Relaxed structures: I4/mmm Gd2BiO2(101) on F-43m BeS(110)

5 cells of Gd2BiO2(101) on 8 of BeS(110), with [15-1] along [1-1-2]; the film is strained by +0.2% and −2.1% in the plane and +1.1% along its normal. The learned potential PET-MAD placed the film on the substrate, for up to three pairs of terminations. DFT then relaxed up to 6 Å on each side of the interface, with the rest of the substrate held and the rest of the film rigid, and the same atoms of each slab alone.

The interface (88 Be, 20 Bi, 40 Gd, 40 O and 88 S atoms), relaxed in r2SCAN+rVV10:
276
Lattice="6.8798 9.7294 0 -6.8798 9.7294 0 0 0 46.08" pbc="T T F"
S -1.722 3.59 6.851
S 1.717 3.59 6.851
S -5.162 8.455 6.851
S -1.722 8.455 6.851
S 1.717 8.455 6.851
S 5.157 8.455 6.851
S -1.723 13.319 6.851
S 1.717 13.319 6.851
Be -0.002 4.526 7.342
Be -3.442 9.39 7.342
Be -0.002 9.39 7.342
Be 3.438 9.39 7.342
Be -3.442 14.255 7.342
Be -0.002 14.255 7.342
Be 3.438 14.255 7.342
Be -0.002 19.12 7.342
Be -1.718 2.434 8.601
Be 1.722 2.434 8.601
Be -5.158 7.299 8.601
Be -1.718 7.299 8.601
Be 1.722 7.299 8.601
Be 5.162 7.299 8.601
Be -1.718 12.164 8.601
Be 1.722 12.164 8.601
S 0.002 1.22 8.658
S -3.438 6.085 8.658
S 0.002 6.085 8.658
S 3.441 6.085 8.658
S -3.438 10.949 8.658
S 0.002 10.949 8.658
S 3.441 10.949 8.658
S 0.002 15.814 8.658
S -1.72 3.641 10.357
S 1.72 3.641 10.357
Be 0.001 4.861 10.387
S -5.159 8.506 10.357
S -1.72 8.506 10.357
S 1.72 8.506 10.357
S 5.16 8.506 10.357
Be -3.439 9.726 10.387
Be 0.001 9.726 10.387
Be 3.441 9.726 10.387
S -1.72 13.371 10.357
S 1.72 13.371 10.357
Be -3.439 14.591 10.387
Be 0.001 14.591 10.387
Be 3.441 14.591 10.387
Be 0.001 19.455 10.387
S 0 1.216 12.08
Be -1.72 2.432 12.08
Be 1.72 2.432 12.08
S -3.44 6.081 12.08
S 0 6.081 12.08
S 3.44 6.081 12.08
Be -5.16 7.297 12.08
Be -1.72 7.297 12.08
Be 1.72 7.297 12.08
Be 5.16 7.297 12.08
S -3.44 10.946 12.08
S 0 10.946 12.08
S 3.44 10.946 12.08
Be -1.72 12.162 12.08
Be 1.72 12.162 12.08
S 0 15.81 12.08
Be 0 0 13.8
S -1.72 3.648 13.8
S 1.72 3.649 13.8
Be -3.44 4.865 13.8
Be 0 4.865 13.8
Be 3.44 4.865 13.8
S -5.16 8.513 13.8
S -1.72 8.513 13.8
S 1.72 8.513 13.8
S 5.16 8.513 13.8
Be -3.44 9.729 13.8
Be 0 9.729 13.8
Be 3.44 9.729 13.8
S -1.72 13.378 13.8
S 1.72 13.378 13.8
Be 0 14.594 13.8
S 0 1.216 15.52
Be -1.72 2.432 15.52
Be 1.72 2.432 15.52
S -3.44 6.081 15.52
S 0 6.081 15.52
S 3.44 6.081 15.52
Be -5.16 7.297 15.52
Be -1.72 7.297 15.52
Be 1.72 7.297 15.52
Be 5.16 7.297 15.52
S -3.44 10.946 15.52
S 0 10.946 15.52
S 3.44 10.946 15.52
Be -1.72 12.162 15.52
Be 1.72 12.162 15.52
S 0 15.81 15.52
Be 0 0 17.24
S -1.72 3.648 17.24
S 1.72 3.649 17.24
Be -3.44 4.865 17.24
Be 0 4.865 17.24
Be 3.44 4.865 17.24
S -5.16 8.513 17.24
S -1.72 8.513 17.24
S 1.72 8.513 17.24
S 5.16 8.513 17.24
Be -3.44 9.729 17.24
Be 0 9.729 17.24
Be 3.44 9.729 17.24
S -1.72 13.378 17.24
S 1.72 13.378 17.24
Be 0 14.594 17.24
S 0 1.216 18.96
Be -1.72 2.432 18.96
Be 1.72 2.432 18.96
S -3.44 6.081 18.96
S 0 6.081 18.96
S 3.44 6.081 18.96
Be -5.16 7.297 18.96
Be -1.72 7.297 18.96
Be 1.72 7.297 18.96
Be 5.16 7.297 18.96
S -3.44 10.946 18.96
S 0 10.946 18.96
S 3.44 10.946 18.96
Be -1.72 12.162 18.96
Be 1.72 12.162 18.96
S 0 15.81 18.96
Be 3.424 4.843 20.64
Be -3.414 4.853 20.642
Be 3.449 9.712 20.645
S 1.725 13.389 20.645
Be -0.008 0.02 20.74
S -1.704 3.631 20.68
S 1.698 3.627 20.685
Be -0.01 4.866 20.655
S -5.169 8.518 20.659
S -1.714 8.525 20.702
S 1.709 8.518 20.666
S 5.165 8.506 20.681
Be -3.44 9.725 20.662
Be -0.012 9.755 20.715
S -1.732 13.379 20.685
Be -0.011 14.6 20.708
S -3.399 6.13 22.332
S 3.42 6.084 22.338
S 3.463 10.963 22.345
Be 1.7 12.141 22.331
Be 1.691 16.966 22.322
Be -1.679 2.401 22.43
Be 1.662 2.365 22.401
S -0.015 6.112 22.396
Be 1.698 7.313 22.399
S -3.447 10.966 22.396
S -0.023 10.995 22.435
Be -1.715 16.995 22.398
Be -1.692 7.397 22.511
Be -1.705 12.21 22.454
S -0.02 15.781 22.459
S -0.014 1.145 22.555
Be 3.485 14.347 23.644
Be -0.042 4.553 23.679
Be -3.382 9.427 23.724
Be 3.461 9.442 23.674
Be -3.389 14.297 23.661
S -5.074 8.367 24.032
S 1.695 8.609 24.016
S 1.763 13.389 23.96
S 1.752 3.655 24.129
S -1.757 3.626 24.154
S 5.004 8.29 24.192
S -1.76 13.32 24.248
S -1.697 8.577 24.285
Be -0.032 14.582 24.337
Be -0.032 10.031 24.361
Be -0.078 18.954 24.47
O 0.185 10.719 25.761
O 0.141 15.027 25.813
O 0.047 19.058 25.997
O 0.169 6.927 26.246
O 0.033 3.229 26.369
Gd 1.22 12.721 26.529
Gd 1.177 16.902 26.519
Gd -5.756 11.173 26.648
Gd 1.133 5.074 26.741
Gd 1.243 8.77 26.697
Gd -1.461 14.868 27.633
Gd -1.538 7.055 27.716
Gd 5.317 9.082 27.725
Gd -1.505 10.903 27.67
Gd -1.61 3.205 27.809
O -0.466 12.874 27.833
O -0.48 16.866 27.89
O -0.47 9.003 28
O -0.498 1.25 28.074
O -0.53 5.13 28.13
Bi 2.711 14.958 28.512
Bi -4.105 9.18 28.636
Bi 2.751 10.904 28.639
Bi 2.852 6.886 28.749
Bi -4.021 12.876 28.738
O -1.018 10.976 29.813
O -0.997 14.852 29.784
O -1.019 3.183 29.92
O -1.033 7.098 29.878
O 5.847 9.011 29.852
Gd 0.039 12.91 30.212
Gd 0.04 16.812 30.217
Gd 0.061 1.24 30.279
Gd 0.057 5.144 30.299
Gd 0.045 9.022 30.261
Gd -2.69 7.107 31.422
Gd 4.19 9.053 31.422
Gd -2.69 10.999 31.422
Gd 4.19 12.945 31.422
Gd -2.69 14.891 31.422
O -1.637 5.124 31.733
O -1.637 9.016 31.733
O 5.243 10.961 31.733
O -1.637 12.907 31.733
O -1.637 16.799 31.733
Bi 1.531 3.163 32.674
Bi 1.531 7.055 32.674
Bi -5.348 9.001 32.674
Bi 1.531 10.947 32.674
Bi 1.531 14.839 32.674
O -2.173 3.157 33.609
O -2.173 7.048 33.609
O 4.707 8.994 33.609
O -2.173 10.94 33.609
O -2.173 14.832 33.609
Gd -1.121 5.064 33.921
Gd -1.121 8.956 33.921
Gd 5.759 10.902 33.921
Gd -1.121 12.848 33.921
Gd -1.121 16.739 33.921
Gd 3.116 5.091 35.145
Gd -3.764 7.037 35.145
Gd 3.116 8.983 35.145
Gd -3.764 10.929 35.145
Gd 3.116 12.874 35.145
O -2.719 5.094 35.454
O 4.161 7.04 35.454
O -2.719 8.986 35.454
O 4.161 10.931 35.454
O -2.719 12.877 35.454
Bi 0.526 3.144 36.416
Bi 0.526 7.035 36.416
Bi 0.526 10.927 36.416
Bi 0.526 14.819 36.416
Bi 0.526 18.711 36.416
O -3.245 7.039 37.327
O 3.635 8.985 37.327
O -3.245 10.93 37.327
O 3.635 12.876 37.327
O -3.245 14.822 37.327
Gd -2.161 5.092 37.615
Gd 4.719 7.037 37.615
Gd -2.161 8.983 37.615
Gd 4.719 10.929 37.615
Gd -2.161 12.875 37.615
Gd 2.411 5.092 39.094
Gd -4.469 7.038 39.094
Gd 2.411 8.984 39.094
Gd -4.469 10.93 39.094
Gd 2.411 12.876 39.094
O -3.529 5.093 39.327
O 3.351 7.039 39.327
O -3.529 8.985 39.327
O 3.351 10.931 39.327
O -3.529 12.876 39.327
Bi -0.22 3.146 39.415
Bi -0.22 7.037 39.415
Bi -0.22 10.929 39.415
Bi -0.22 14.821 39.415
Bi -0.22 18.713 39.415

The strained slab of I4/mmm Gd2BiO2(101) alone (20 Bi, 40 Gd and 40 O atoms), relaxed in r2SCAN+rVV10:
100
Lattice="6.8798 9.7294 0 -6.8798 9.7294 0 0 0 26.88" pbc="T T F"
O -0.08 3.204 6.714
O 0.011 7.106 6.734
O -0.008 18.757 6.73
O 0.133 10.988 6.759
O 0.121 14.874 6.756
Gd -5.975 10.995 7.146
Gd 0.917 5.137 7.152
Gd 1.046 9.023 7.226
Gd 1.027 16.841 7.216
Gd 1.104 12.934 7.255
Gd -1.623 3.205 8.44
Gd -1.565 7.118 8.43
Gd 5.3 9.017 8.432
Gd -1.473 10.998 8.418
Gd -1.484 14.862 8.419
O -0.551 1.255 8.684
O -0.543 5.15 8.686
O -0.469 9.038 8.707
O -0.43 12.933 8.715
O -0.482 16.825 8.704
Bi -4.12 12.902 9.137
Bi 2.752 6.888 9.21
Bi -4.127 9.243 9.201
Bi 2.751 10.907 9.295
Bi 2.751 14.992 9.287
O -1.016 3.204 10.55
O -1.009 7.106 10.555
O 5.867 9.029 10.553
O -0.994 10.992 10.562
O -0.997 14.869 10.561
Gd 0.051 1.253 10.93
Gd 0.053 5.154 10.933
Gd 0.077 9.047 10.959
Gd 0.09 12.932 10.97
Gd 0.073 16.818 10.955
Gd -2.685 7.124 12.102
Gd 4.194 9.07 12.102
Gd -2.685 11.016 12.102
Gd 4.194 12.962 12.102
Gd -2.685 14.908 12.102
O -1.632 5.141 12.414
O -1.632 9.033 12.414
O 5.248 10.978 12.414
O -1.632 12.924 12.414
O -1.632 16.816 12.414
Bi 1.536 3.18 13.354
Bi 1.536 7.072 13.354
Bi -5.344 9.018 13.354
Bi 1.536 10.964 13.354
Bi 1.536 14.856 13.354
O -2.168 3.174 14.29
O -2.168 7.065 14.29
O 4.711 9.011 14.29
O -2.168 10.957 14.29
O -2.168 14.849 14.29
Gd -1.116 5.081 14.601
Gd -1.116 8.973 14.601
Gd 5.764 10.919 14.601
Gd -1.116 12.864 14.601
Gd -1.116 16.756 14.601
Gd 3.12 5.108 15.825
Gd -3.76 7.054 15.825
Gd 3.12 9 15.825
Gd -3.76 10.945 15.825
Gd 3.12 12.891 15.825
O -2.715 5.111 16.134
O 4.165 7.057 16.134
O -2.715 9.002 16.134
O 4.165 10.948 16.134
O -2.715 12.894 16.134
Bi 0.53 3.161 17.096
Bi 0.53 7.052 17.096
Bi -6.349 8.998 17.096
Bi 0.53 10.944 17.096
Bi 0.53 14.836 17.096
O -3.24 7.056 18.008
O 3.64 9.002 18.008
O -3.24 10.947 18.008
O 3.64 12.893 18.008
O -3.24 14.839 18.008
Gd -2.156 5.109 18.295
Gd 4.724 7.054 18.295
Gd -2.156 9 18.295
Gd 4.724 10.946 18.295
Gd -2.156 12.892 18.295
Gd 2.415 5.109 19.774
Gd -4.464 7.055 19.774
Gd 2.415 9.001 19.774
Gd -4.464 10.947 19.774
Gd 2.415 12.893 19.774
O -3.524 5.11 20.007
O 3.356 7.056 20.007
O -3.524 9.002 20.007
O 3.356 10.947 20.007
O -3.524 12.893 20.007
Bi -0.216 3.163 20.096
Bi -0.216 7.054 20.096
Bi -0.216 10.946 20.096
Bi -0.216 14.838 20.096
Bi -0.216 18.73 20.096

The interface (88 Be, 20 Bi, 40 Gd, 40 O and 88 S atoms), relaxed in r2SCAN+rVV10:
276
Lattice="6.8798 9.7294 0 -6.8798 9.7294 0 0 0 48" pbc="T T F"
S -1.722 3.59 7.367
S 1.717 3.59 7.367
S -5.162 8.455 7.367
S -1.722 8.455 7.367
S 1.717 8.455 7.367
S 5.157 8.455 7.367
S -1.723 13.319 7.367
S 1.717 13.319 7.367
Be -0.002 4.526 7.858
Be -3.442 9.39 7.858
Be -0.002 9.39 7.858
Be 3.438 9.39 7.858
Be -3.442 14.255 7.858
Be -0.002 14.255 7.858
Be 3.438 14.255 7.858
Be -0.002 19.12 7.858
Be -1.718 2.434 9.117
Be 1.722 2.434 9.117
Be -5.158 7.299 9.117
Be -1.718 7.299 9.117
Be 1.722 7.299 9.117
Be 5.162 7.299 9.117
Be -1.718 12.164 9.117
Be 1.722 12.164 9.117
S 0.002 1.22 9.174
S -3.438 6.085 9.174
S 0.002 6.085 9.174
S 3.441 6.085 9.174
S -3.438 10.949 9.174
S 0.002 10.949 9.174
S 3.441 10.949 9.174
S 0.002 15.814 9.174
S -1.72 3.641 10.872
S 1.72 3.641 10.872
Be 0.001 4.861 10.903
S -5.159 8.506 10.872
S -1.72 8.506 10.872
S 1.72 8.506 10.872
S 5.16 8.506 10.872
Be -3.439 9.726 10.903
Be 0.001 9.726 10.903
Be 3.441 9.726 10.903
S -1.72 13.371 10.872
S 1.72 13.371 10.872
Be -3.439 14.591 10.903
Be 0.001 14.591 10.903
Be 3.441 14.591 10.903
Be 0.001 19.455 10.903
S 0 1.216 12.596
Be -1.72 2.432 12.596
Be 1.72 2.432 12.596
S -3.44 6.081 12.596
S 0 6.081 12.596
S 3.44 6.081 12.596
Be -5.16 7.297 12.596
Be -1.72 7.297 12.596
Be 1.72 7.297 12.596
Be 5.16 7.297 12.596
S -3.44 10.946 12.596
S 0 10.946 12.596
S 3.44 10.946 12.596
Be -1.72 12.162 12.596
Be 1.72 12.162 12.596
S 0 15.81 12.596
Be 0 0 14.316
S -1.72 3.648 14.316
S 1.72 3.649 14.316
Be -3.44 4.865 14.316
Be 0 4.865 14.316
Be 3.44 4.865 14.316
S -5.16 8.513 14.316
S -1.72 8.513 14.316
S 1.72 8.513 14.316
S 5.16 8.513 14.316
Be -3.44 9.729 14.316
Be 0 9.729 14.316
Be 3.44 9.729 14.316
S -1.72 13.378 14.316
S 1.72 13.378 14.316
Be 0 14.594 14.316
S 0 1.216 16.036
Be -1.72 2.432 16.036
Be 1.72 2.432 16.036
S -3.44 6.081 16.036
S 0 6.081 16.036
S 3.44 6.081 16.036
Be -5.16 7.297 16.036
Be -1.72 7.297 16.036
Be 1.72 7.297 16.036
Be 5.16 7.297 16.036
S -3.44 10.946 16.036
S 0 10.946 16.036
S 3.44 10.946 16.036
Be -1.72 12.162 16.036
Be 1.72 12.162 16.036
S 0 15.81 16.036
Be 0 0 17.756
S -1.72 3.648 17.756
S 1.72 3.649 17.756
Be -3.44 4.865 17.756
Be 0 4.865 17.756
Be 3.44 4.865 17.756
S -5.16 8.513 17.756
S -1.72 8.513 17.756
S 1.72 8.513 17.756
S 5.16 8.513 17.756
Be -3.44 9.729 17.756
Be 0 9.729 17.756
Be 3.44 9.729 17.756
S -1.72 13.378 17.756
S 1.72 13.378 17.756
Be 0 14.594 17.756
S 0 1.216 19.476
Be -1.72 2.432 19.476
Be 1.72 2.432 19.476
S -3.44 6.081 19.476
S 0 6.081 19.476
S 3.44 6.081 19.476
Be -5.16 7.297 19.476
Be -1.72 7.297 19.476
Be 1.72 7.297 19.476
Be 5.16 7.297 19.476
S -3.44 10.946 19.476
S 0 10.946 19.476
S 3.44 10.946 19.476
Be -1.72 12.162 19.476
Be 1.72 12.162 19.476
S 0 15.81 19.476
S -1.72 3.619 21.198
S 1.721 3.633 21.191
Be -0.014 4.842 21.169
S -5.152 8.502 21.207
S -1.713 8.509 21.193
S 1.724 8.519 21.178
S 5.169 8.516 21.195
Be -3.429 9.721 21.161
Be 0.01 9.735 21.196
Be 6.878 9.727 21.19
S -1.705 13.363 21.202
S 1.728 13.355 21.21
Be -3.426 14.579 21.16
Be 0.015 14.582 21.181
Be 3.448 14.57 21.164
Be 3.449 9.75 21.251
S 3.463 6.11 22.843
S 0.007 1.195 22.942
S -3.422 6.073 22.903
S -0.01 6.069 22.877
Be -1.701 7.306 22.95
Be 1.716 7.275 22.88
S -3.421 10.961 22.886
Be -5.162 12.132 22.918
S 0.015 15.806 22.914
Be 1.733 17.001 22.941
Be 5.175 7.337 22.96
S 0.016 10.947 22.957
S 3.458 10.911 23.026
Be 1.772 12.121 22.958
Be 5.147 12.14 22.977
Be -1.693 12.175 22.98
Be -3.382 9.374 24.126
Be 3.513 14.23 24.194
Be -3.377 14.358 24.185
Be -0.029 4.634 24.321
Be -0.028 14.329 24.323
Be -0.028 19.139 24.342
Be -0.013 9.419 24.355
S 1.747 3.665 24.606
S 1.691 8.387 24.569
S -1.685 3.573 24.714
S -1.73 8.436 24.705
S 5.207 8.37 24.719
S -5.112 8.477 24.712
S -1.731 13.345 24.727
S 1.74 13.373 24.719
Be 3.491 9.609 24.916
O 3.313 9.984 26.375
Gd 2.626 7.853 27.219
Gd 2.673 3.887 27.328
O 3.608 5.905 27.282
Gd 2.56 11.843 27.268
Gd -4.184 9.753 27.382
O -3.187 11.684 27.398
O 3.626 13.74 27.41
Gd 2.632 15.685 27.395
O -3.177 7.822 27.476
Bi 0.219 1.935 28.499
Bi 0.23 5.881 28.481
Bi 0.22 9.789 28.537
Bi 0.196 13.751 28.642
Bi 0.213 17.608 28.624
O 3.5 8.015 29.224
O 3.482 11.615 29.249
O -3.396 13.694 29.338
Gd -2.36 3.923 29.445
O -3.416 5.887 29.376
O -3.392 9.778 29.387
Gd -2.396 15.681 29.382
Gd -2.321 7.828 29.54
Gd -2.338 11.733 29.497
Gd 4.677 9.817 29.805
Gd 1.926 7.859 30.938
Gd 1.938 3.969 30.956
Gd -4.953 9.79 30.978
Gd 1.914 11.738 30.953
Gd 1.916 15.617 30.983
O 3.064 5.945 31.174
O -3.843 7.837 31.238
O -3.839 11.751 31.221
O 3.059 13.648 31.199
O 3.033 9.798 31.258
Bi -0.711 2.021 32.43
Bi -0.716 5.908 32.432
Bi -0.716 9.793 32.438
Bi -0.723 13.688 32.448
Bi -0.716 17.597 32.434
O 2.544 3.969 33.104
O 2.544 7.86 33.104
O -4.336 9.806 33.104
O 2.544 11.752 33.104
O 2.544 15.644 33.104
Gd 3.596 5.876 33.416
Gd -3.284 7.822 33.416
Gd 3.596 9.768 33.416
Gd -3.284 11.714 33.416
Gd 3.596 13.659 33.416
Gd 0.977 4.027 34.688
Gd 0.977 7.919 34.688
Gd -5.902 9.865 34.688
Gd 0.977 11.811 34.688
Gd 0.977 15.703 34.688
O 2.031 5.936 34.999
O -4.849 7.882 34.999
O 2.031 9.828 34.999
O -4.849 11.773 34.999
O 2.031 13.719 34.999
Bi -1.681 5.921 35.94
Bi 5.199 7.867 35.94
Bi -1.681 9.813 35.94
Bi 5.199 11.759 35.94
Bi -1.681 13.705 35.94
O 1.509 3.998 36.869
O 1.509 7.889 36.869
O -5.371 9.835 36.869
O 1.509 11.781 36.869
O 1.509 15.673 36.869
Gd 2.625 5.946 37.084
Gd -4.255 7.892 37.084
Gd 2.625 9.838 37.084
Gd -4.255 11.784 37.084
Gd 2.625 13.73 37.084
Gd 0.092 3.998 38.58
Gd 0.092 7.889 38.58
Gd -6.788 9.835 38.58
Gd 0.092 11.781 38.58
Gd 0.092 15.673 38.58
O 1.131 2.051 38.744
O 1.131 5.943 38.744
O 1.131 9.835 38.744
O 1.131 13.727 38.744
O 1.131 17.618 38.744
Bi -2.477 5.939 39.39
Bi 4.403 7.885 39.39
Bi -2.477 9.831 39.39
Bi 4.403 11.777 39.39
Bi -2.477 13.723 39.39
O 1.004 3.997 40.718
Gd 1.948 5.943 40.666
Gd -4.932 7.888 40.666
O 1.004 7.888 40.718
O -5.876 9.834 40.718
Gd 1.948 9.834 40.666
Gd -4.932 11.78 40.666
O 1.004 11.78 40.718
Gd 1.948 13.726 40.666
O 1.004 15.672 40.718

The strained slab of I4/mmm Gd2BiO2(101) alone (20 Bi, 40 Gd and 40 O atoms), relaxed in r2SCAN+rVV10:
100
Lattice="6.8798 9.7294 0 -6.8798 9.7294 0 0 0 26.88" pbc="T T F"
Gd -4.07 5.817 6.742
O 3.815 5.814 6.709
O -3.069 7.76 6.709
Gd 2.815 7.759 6.741
Gd -4.066 9.708 6.741
O 3.811 9.708 6.708
O -3.067 11.655 6.709
Gd 2.814 11.657 6.741
Gd -4.068 13.598 6.742
O 3.815 13.601 6.709
Bi 0.399 1.91 7.959
Bi 0.398 5.814 7.959
Bi 0.399 9.703 7.965
Bi 0.398 13.598 7.96
Bi 0.399 17.5 7.96
O -3.255 5.815 8.702
O 3.631 7.76 8.701
O -3.252 9.708 8.702
O 3.63 11.655 8.701
O -3.254 13.599 8.702
Gd -2.179 3.87 8.838
Gd -2.181 7.76 8.838
Gd 4.7 9.708 8.835
Gd -2.181 11.655 8.838
Gd -2.179 15.545 8.837
Gd 2.104 3.87 10.368
Gd 2.106 7.763 10.366
Gd -4.777 9.708 10.366
Gd 2.106 11.654 10.366
Gd 2.103 15.546 10.368
O 3.252 5.817 10.589
O -3.631 7.762 10.59
O 3.253 9.709 10.589
O -3.63 11.656 10.59
O 3.252 13.601 10.589
Bi -0.515 1.931 11.816
Bi -0.514 5.824 11.813
Bi -0.514 9.716 11.812
Bi -0.514 13.61 11.813
Bi -0.515 17.503 11.816
O -4.123 5.829 12.481
O 2.757 7.774 12.481
O -4.123 9.72 12.481
O 2.757 11.666 12.481
O -4.123 13.612 12.481
Gd 3.809 5.79 12.793
Gd -3.07 7.736 12.793
Gd 3.809 9.682 12.793
Gd -3.07 11.628 12.793
Gd 3.809 13.574 12.793
Gd 1.191 3.941 14.065
Gd 1.191 7.833 14.065
Gd -5.689 9.779 14.065
Gd 1.191 11.725 14.065
Gd 1.191 15.617 14.065
O 2.244 5.85 14.376
O -4.636 7.796 14.376
O 2.244 9.742 14.376
O -4.636 11.688 14.376
O 2.244 13.633 14.376
Bi -1.467 5.835 15.317
Bi 5.412 7.781 15.317
Bi -1.467 9.727 15.317
Bi 5.412 11.673 15.317
Bi -1.467 13.619 15.317
O 1.722 3.912 16.246
O 1.722 7.803 16.246
O -5.158 9.749 16.246
O 1.722 11.695 16.246
O 1.722 15.587 16.246
Gd 2.838 5.86 16.46
Gd -4.042 7.806 16.46
Gd 2.838 9.752 16.46
Gd -4.042 11.698 16.46
Gd 2.838 13.644 16.46
Gd 0.306 3.912 17.956
Gd 0.306 7.803 17.956
Gd -6.574 9.749 17.956
Gd 0.306 11.695 17.956
Gd 0.306 15.587 17.956
O 1.344 1.965 18.121
O 1.344 5.857 18.121
O 1.344 9.749 18.121
O 1.344 13.641 18.121
O 1.344 17.532 18.121
Bi -2.264 5.853 18.767
Bi 4.616 7.799 18.767
Bi -2.264 9.745 18.767
Bi 4.616 11.691 18.767
Bi -2.264 13.637 18.767
Gd 2.161 5.857 20.042
Gd -4.718 7.803 20.042
Gd 2.161 9.748 20.042
Gd -4.718 11.694 20.042
Gd 2.161 13.64 20.042
O 1.218 3.911 20.095
O 1.218 7.803 20.095
O -5.662 9.748 20.095
O 1.218 11.694 20.095
O 1.218 15.586 20.095

The strained slab of I4/mmm Gd2BiO2(101) alone (20 Bi, 40 Gd and 40 O atoms), relaxed in r2SCAN+rVV10:
100
Lattice="6.8798 9.7294 0 -6.8798 9.7294 0 0 0 26.88" pbc="T T F"
Bi 0.784 4.707 6.673
Bi 0.784 8.589 6.673
Bi -6.095 10.539 6.674
Bi 0.785 12.476 6.674
Bi 0.785 16.374 6.674
O -2.825 4.699 6.817
O 4.058 6.646 6.817
O -2.825 8.592 6.817
O 4.058 10.537 6.817
O -2.824 12.484 6.817
Gd -1.863 2.754 7.046
Gd -1.868 6.646 7.044
Gd 5.017 8.592 7.046
Gd -1.867 10.538 7.045
Gd -1.863 14.429 7.046
Gd 2.67 6.646 8.548
Gd -4.213 8.592 8.548
Gd 2.67 10.537 8.548
Gd -4.213 12.485 8.548
Gd 2.667 14.428 8.548
O -3.096 6.646 8.848
O 3.786 8.592 8.848
O -3.096 10.538 8.848
O 3.785 12.483 8.848
O -3.094 14.429 8.848
Bi 0.013 0.811 9.703
Bi 0.013 4.705 9.704
Bi 0.013 8.589 9.703
Bi 0.013 12.476 9.704
Bi 0.013 16.372 9.703
O 3.251 6.647 10.748
O -3.63 8.592 10.747
O 3.251 10.538 10.748
O -3.63 12.485 10.747
O 3.25 14.43 10.747
Gd -2.554 6.646 11.012
Gd 4.328 8.592 11.013
Gd -2.553 10.538 11.012
Gd 4.327 12.483 11.013
Gd -2.552 14.429 11.013
Gd 1.652 2.727 12.296
Gd 1.652 6.619 12.296
Gd -5.228 8.564 12.296
Gd 1.652 10.51 12.296
Gd 1.652 14.402 12.296
O 2.705 4.71 12.608
O -4.175 6.656 12.608
O 2.705 8.602 12.608
O -4.175 10.548 12.608
O 2.705 12.493 12.608
Bi -1.007 4.724 13.548
Bi -1.007 8.616 13.548
Bi 5.873 10.562 13.548
Bi -1.007 12.508 13.548
Bi -1.007 16.4 13.548
O 2.169 6.677 14.484
O -4.711 8.623 14.484
O 2.169 10.569 14.484
O -4.711 12.515 14.484
O 2.169 14.461 14.484
Gd 3.221 4.77 14.796
Gd -3.659 6.716 14.796
Gd 3.221 8.662 14.796
Gd -3.659 10.607 14.796
Gd 3.221 12.553 14.796
Gd 0.51 2.794 15.926
Gd 0.51 6.685 15.926
Gd 0.51 10.577 15.926
Gd 0.51 14.469 15.926
Gd 0.51 18.361 15.926
O 1.554 4.742 16.323
O 1.554 8.633 16.323
O -5.325 10.579 16.323
O 1.554 12.525 16.323
O 1.554 16.417 16.323
Bi -2.196 4.758 17.518
Bi 4.684 6.704 17.518
Bi -2.196 8.65 17.518
Bi 4.684 10.596 17.518
Bi -2.196 12.542 17.518
O 1.05 2.797 18.17
O 1.05 6.689 18.17
O -5.829 8.635 18.17
O 1.05 10.581 18.17
O 1.05 14.473 18.17
Gd 2.054 4.743 18.434
Gd 2.054 8.635 18.434
Gd -4.825 10.581 18.434
Gd 2.054 12.526 18.434
Gd 2.054 16.418 18.434
Gd -0.455 2.793 19.627
Gd -0.455 6.685 19.627
Gd -0.455 10.576 19.627
Gd -0.455 14.468 19.627
Gd -0.455 18.36 19.627
O 0.47 0.85 20.076
O 0.47 4.742 20.076
O 0.47 8.634 20.076
O 0.47 12.525 20.076
O 0.47 16.417 20.076
